Relaxed surfaces of UBC (P212121)

Miller indices refer to the conventional cell with roughly a = 8.0 Å, b = 8.0 Å, c = 11.9 Å. A slab's termination, or an adsorbate's site, needn't be the most stable one. Unless it was free, the lattice is the bulk crystal's, which may come from another functional.

A (100) slab (40 B, 40 C and 40 U atoms, net moment 5.1 μB), relaxed in r2SCAN:
120
Lattice="8.0775 0 0 0 11.7133 0 0 0 31.1154" pbc="T T F"
C 3.245 4.488 7.785
B 2.894 3.099 7.898
U 2.863 6.756 7.851
U 4.694 1.24 7.959
B 1.496 10.857 7.95
C 1.357 9.425 8.057
B 2.239 0.427 8.522
B 0.673 8.243 8.599
C 2.356 1.938 8.654
U 5.508 4.33 8.665
C 0.556 6.785 8.657
U 3.777 9.863 8.757
B 0.068 5.492 9.16
U 7.983 1.696 9.437
C 7.89 4.06 9.416
B 5.984 11.381 9.499
C 6.099 9.891 9.606
U 6.367 7.598 9.725
C 3.767 7.654 10.104
B 5.379 2.337 10.231
U 2.242 4.008 10.214
B 3.964 6.14 10.155
U 0.442 10.341 10.296
C 5.566 0.831 10.419
C 3.05 10.275 10.955
C 4.788 3.439 11.141
B 4.63 4.958 11.124
U 1.47 7.039 11.136
B 3.48 8.814 11.089
U 3.177 0.984 11.186
C 0.737 2.241 11.832
U 7.172 4.686 11.813
B 0.583 0.717 11.856
B 7.522 8.572 11.902
U 5.473 10.326 11.931
C 7.126 7.107 12.006
C 1.479 4.862 12.54
B 1.331 3.342 12.741
U 4.607 7.123 12.684
U 6.314 1.682 12.76
B 8.011 11.234 12.807
C 7.818 9.737 12.854
U 2.292 9.785 13.348
C 2.131 7.462 13.439
B 4.08 0.112 13.548
B 1.989 5.96 13.507
C 3.953 1.614 13.62
U 3.79 3.939 13.644
C 6.319 3.853 14.245
U 1.471 1.289 14.346
B 6.161 5.358 14.285
U 7.84 7.54 14.302
B 4.751 9.195 14.308
C 4.598 10.715 14.499
C 7.058 1.228 15.065
B 6.695 2.685 15.159
U 0.597 4.463 15.153
B 5.513 6.57 15.218
C 5.34 8.076 15.177
U 6.981 10.555 15.281
U 2.942 6.84 15.823
B 2.656 2.997 15.945
C 1.301 9.319 15.927
B 1.474 10.825 15.886
U 4.635 1.219 15.95
C 3.02 4.454 16.039
C 0.56 6.68 16.605
B 2.123 0.323 16.819
U 5.51 4.392 16.757
B 0.712 8.2 16.796
U 3.801 9.855 16.802
C 2.28 1.829 16.859
U 7.828 1.742 17.46
C 7.991 4.067 17.483
B 0.041 5.569 17.556
B 6.027 11.435 17.597
C 6.169 9.933 17.665
U 6.331 7.61 17.755
U 2.275 4 18.344
B 3.972 6.161 18.297
C 3.78 7.658 18.25
B 5.369 2.34 18.363
U 0.568 10.272 18.42
C 5.518 0.82 18.563
C 3.087 10.288 19.098
B 4.621 4.965 19.248
U 1.434 7.069 19.173
B 3.483 8.823 19.202
U 3.133 0.996 19.291
C 4.775 3.441 19.271
U 7.216 4.697 19.918
B 0.592 0.723 19.98
C 0.749 2.243 19.963
B 7.519 8.581 20.015
U 5.509 10.355 19.968
C 7.089 7.12 20.149
C 1.527 4.851 20.684
U 4.481 7.054 20.808
U 6.281 1.673 20.889
B 1.34 3.344 20.873
B 8.003 11.255 20.949
C 7.805 9.74 21
U 2.328 9.797 21.379
C 2.06 7.504 21.498
B 1.945 6.014 21.604
C 3.851 1.621 21.688
U 3.945 3.986 21.666
B 4.107 0.189 21.944
U 7.816 7.532 22.346
U 1.469 1.352 22.439
C 6.395 3.744 22.45
C 4.595 10.61 22.447
B 4.712 9.152 22.505
B 6.277 5.255 22.582
C 5.396 7.97 23.047
U 0.655 4.442 23.145
B 6.933 2.583 23.205
B 5.535 6.538 23.154
C 7.284 1.193 23.319
U 6.902 10.639 23.252

A (100) slab with H added as an adsorbate (40 B, 40 C, 1 H and 40 U atoms, net moment 4.4 μB), relaxed in r2SCAN with the first 60 atoms held:
121
Lattice="8.0775 0 0 0 11.7133 0 0 0 31.1154" pbc="T T F"
C 3.245 4.488 6.535
B 2.894 3.099 6.648
U 2.863 6.756 6.601
U 4.694 1.24 6.709
B 1.496 10.857 6.7
C 1.357 9.425 6.807
B 2.239 0.427 7.272
B 0.673 8.243 7.349
C 2.356 1.938 7.404
U 5.508 4.33 7.415
C 0.556 6.785 7.407
U 3.777 9.863 7.507
B 0.068 5.492 7.91
U 7.983 1.696 8.187
C 7.89 4.06 8.166
B 5.984 11.381 8.249
C 6.099 9.891 8.356
U 6.367 7.598 8.475
B 3.964 6.14 8.905
C 3.767 7.654 8.854
B 5.379 2.337 8.981
U 2.242 4.008 8.964
U 0.442 10.341 9.046
C 5.566 0.831 9.169
C 3.05 10.275 9.705
B 3.48 8.814 9.839
U 3.177 0.984 9.936
C 4.788 3.439 9.891
B 4.63 4.958 9.874
U 1.47 7.039 9.886
B 0.583 0.717 10.606
C 0.737 2.241 10.582
U 7.172 4.686 10.563
B 7.522 8.572 10.652
U 5.473 10.326 10.681
C 7.126 7.107 10.756
C 1.479 4.862 11.29
U 4.607 7.123 11.434
U 6.314 1.682 11.51
B 1.331 3.342 11.491
C 7.818 9.737 11.604
B 8.011 11.234 11.557
U 2.292 9.785 12.098
C 2.131 7.462 12.189
B 4.08 0.112 12.298
B 1.989 5.96 12.257
C 3.953 1.614 12.37
U 3.79 3.939 12.394
C 6.319 3.853 12.995
B 6.161 5.358 13.035
U 1.471 1.289 13.096
U 7.84 7.54 13.052
B 4.751 9.195 13.058
C 4.598 10.715 13.249
C 7.058 1.228 13.815
B 6.695 2.685 13.909
U 0.597 4.463 13.903
C 5.34 8.076 13.927
B 5.513 6.57 13.968
U 6.981 10.555 14.031
U 2.932 6.844 14.576
B 1.484 10.806 14.622
U 4.647 1.218 14.695
B 2.648 2.997 14.695
C 1.311 9.301 14.683
C 3.009 4.453 14.801
C 0.554 6.669 15.365
B 2.14 0.304 15.545
U 5.506 4.411 15.502
B 0.689 8.19 15.541
C 2.299 1.806 15.578
U 3.809 9.848 15.573
U 7.872 1.752 16.157
C 7.959 4.072 16.257
B -0.001 5.573 16.313
B 5.97 11.431 16.366
U 6.306 7.607 16.488
C 6.212 9.943 16.457
C 3.74 7.696 17.039
B 5.401 2.373 17.078
U 2.25 3.991 17.131
B 3.916 6.196 17.059
U 0.635 10.263 17.162
C 5.626 0.871 17.321
U 3.221 0.949 17.918
C 3.155 10.334 17.903
C 4.829 3.492 17.97
B 4.599 4.999 17.98
U 1.377 7.043 17.96
B 3.351 8.835 18.003
B 0.692 0.709 18.584
C 0.978 2.186 18.587
U 7.144 4.835 18.73
B 7.646 8.614 18.757
U 5.553 10.256 18.772
C 6.889 7.284 18.903
U 6.506 1.783 19.513
C 1.501 4.798 19.467
B 1.224 3.292 19.626
U 4.336 7.032 19.607
B 0.036 11.309 19.634
C 7.826 9.82 19.689
C 4.051 1.581 20.238
U 2.294 9.71 20.238
U 3.93 3.919 20.39
B 1.66 5.973 20.397
C 1.86 7.442 20.409
B 4.511 0.231 20.671
U 1.75 1.204 21.04
C 6.289 3.777 21.23
U 7.589 7.707 21.165
C 4.494 10.601 21.255
B 6.223 5.288 21.368
B 4.873 9.197 21.372
U 0.555 4.101 21.901
C 5.154 7.877 21.881
U 6.942 11.083 21.904
B 6.645 2.566 21.967
B 5.381 6.477 21.97
C 7.747 1.648 22.121
H 0.621 9.578 22.21

A (100) slab (40 B, 40 C and 40 U atoms, net moment 5.1 μB), relaxed in r2SCAN with the first 60 atoms held:
120
Lattice="8.0775 0 0 0 11.7133 0 0 0 31.1154" pbc="T T F"
C 3.245 4.488 6.535
B 2.894 3.099 6.648
U 2.863 6.756 6.601
U 4.694 1.24 6.709
B 1.496 10.857 6.7
C 1.357 9.425 6.807
B 2.239 0.427 7.272
B 0.673 8.243 7.349
C 2.356 1.938 7.404
U 5.508 4.33 7.415
C 0.556 6.785 7.407
U 3.777 9.863 7.507
B 0.068 5.492 7.91
U 7.983 1.696 8.187
C 7.89 4.06 8.166
B 5.984 11.381 8.249
C 6.099 9.891 8.356
U 6.367 7.598 8.475
B 3.964 6.14 8.905
C 3.767 7.654 8.854
B 5.379 2.337 8.981
U 2.242 4.008 8.964
U 0.442 10.341 9.046
C 5.566 0.831 9.169
C 3.05 10.275 9.705
B 3.48 8.814 9.839
U 3.177 0.984 9.936
C 4.788 3.439 9.891
B 4.63 4.958 9.874
U 1.47 7.039 9.886
B 0.583 0.717 10.606
C 0.737 2.241 10.582
U 7.172 4.686 10.563
B 7.522 8.572 10.652
U 5.473 10.326 10.681
C 7.126 7.107 10.756
C 1.479 4.862 11.29
U 4.607 7.123 11.434
U 6.314 1.682 11.51
B 1.331 3.342 11.491
C 7.818 9.737 11.604
B 8.011 11.234 11.557
U 2.292 9.785 12.098
C 2.131 7.462 12.189
B 4.08 0.112 12.298
B 1.989 5.96 12.257
C 3.953 1.614 12.37
U 3.79 3.939 12.394
C 6.319 3.853 12.995
B 6.161 5.358 13.035
U 1.471 1.289 13.096
U 7.84 7.54 13.052
B 4.751 9.195 13.058
C 4.598 10.715 13.249
C 7.058 1.228 13.815
B 6.695 2.685 13.909
U 0.597 4.463 13.903
C 5.34 8.076 13.927
B 5.513 6.57 13.968
U 6.981 10.555 14.031
U 2.932 6.844 14.573
B 1.479 10.807 14.628
U 4.648 1.219 14.695
B 2.652 2.999 14.696
C 1.307 9.302 14.689
C 3.008 4.455 14.801
C 0.552 6.668 15.367
B 2.144 0.306 15.543
U 5.504 4.409 15.503
B 0.685 8.189 15.544
C 2.295 1.809 15.576
U 3.812 9.852 15.563
U 7.873 1.749 16.162
C 7.953 4.071 16.261
B 8.068 5.573 16.314
C 6.213 9.941 16.448
B 5.982 11.431 16.365
U 6.306 7.608 16.495
C 3.74 7.692 17.022
B 5.398 2.369 17.08
U 2.242 3.992 17.134
B 3.911 6.193 17.056
U 0.629 10.265 17.168
C 5.624 0.868 17.317
U 3.214 0.954 17.919
C 3.163 10.338 17.875
C 4.828 3.49 17.971
B 4.596 4.998 17.977
U 1.369 7.043 17.96
B 3.335 8.832 17.978
B 0.69 0.696 18.605
C 0.969 2.178 18.599
U 7.138 4.838 18.734
B 7.667 8.638 18.788
U 5.562 10.235 18.765
C 6.895 7.305 18.909
U 6.495 1.775 19.514
C 1.492 4.788 19.481
B 1.211 3.284 19.64
U 4.318 7.04 19.601
B 0.015 11.314 19.665
C 7.823 9.819 19.794
C 4.007 1.582 20.223
U 2.305 9.707 20.154
U 3.913 3.918 20.379
B 1.652 5.973 20.399
C 1.855 7.439 20.421
B 4.501 0.231 20.63
U 1.721 1.186 21.062
C 6.269 3.778 21.226
U 7.564 7.681 21.153
C 4.44 10.608 21.247
B 4.826 9.194 21.319
B 6.187 5.285 21.372
U 0.532 4.111 21.915
C 5.135 7.888 21.866
U 6.821 11.141 21.915
B 6.623 2.569 21.97
B 5.351 6.486 21.966
C 7.731 1.665 22.16
